Relaxed surfaces of Mg2Br4Bi3 (P3)

Miller indices refer to the conventional cell with roughly a = 7.6 Å, c = 22.3 Å. A slab's termination, or an adsorbate's site, needn't be the most stable one. Unless it was free, the lattice is the bulk crystal's, which may come from another functional.

A (0001) slab (12 Bi, 16 Br and 8 Mg atoms), relaxed in r2SCAN+rVV10 with the first 15 atoms held:
36
Lattice="7.6285 0 0 -3.8142 6.6064 0 0 0 33.3435" pbc="T T F"
Br 1.911 1.101 13.524
Br 5.719 1.105 13.524
Br 0 4.404 13.528
Br 3.812 4.401 13.524
Mg 0 0 15.022
Mg 3.808 0.003 15.032
Mg 1.913 3.307 15.032
Mg 5.722 3.296 15.032
Br 0.02 2.2 16.531
Br -1.919 5.489 16.531
Br 1.899 5.523 16.531
Br 3.814 2.202 16.553
Bi 2.565 0.03 20.196
Bi 6.32 2.206 20.196
Bi 2.558 4.37 20.196
Br 1.91 1.096 7.221
Br 5.725 1.106 7.221
Br 0 4.404 7.225
Br 3.808 4.405 7.221
Mg 0 0 8.727
Mg 3.814 0 8.728
Mg -1.907 3.303 8.728
Mg 1.907 3.303 8.728
Br 0.005 2.201 10.233
Br 3.814 2.202 10.231
Br -1.91 5.501 10.233
Br 1.905 5.51 10.233
Bi 0 0 21.826
Bi 0 4.404 21.834
Bi 3.814 2.202 21.902
Bi 1.265 2.201 24.456
Bi -2.541 4.411 24.456
Bi 1.276 6.601 24.456
Bi 2.548 0.003 26.114
Bi 6.352 2.205 26.114
Bi 2.543 4.398 26.114
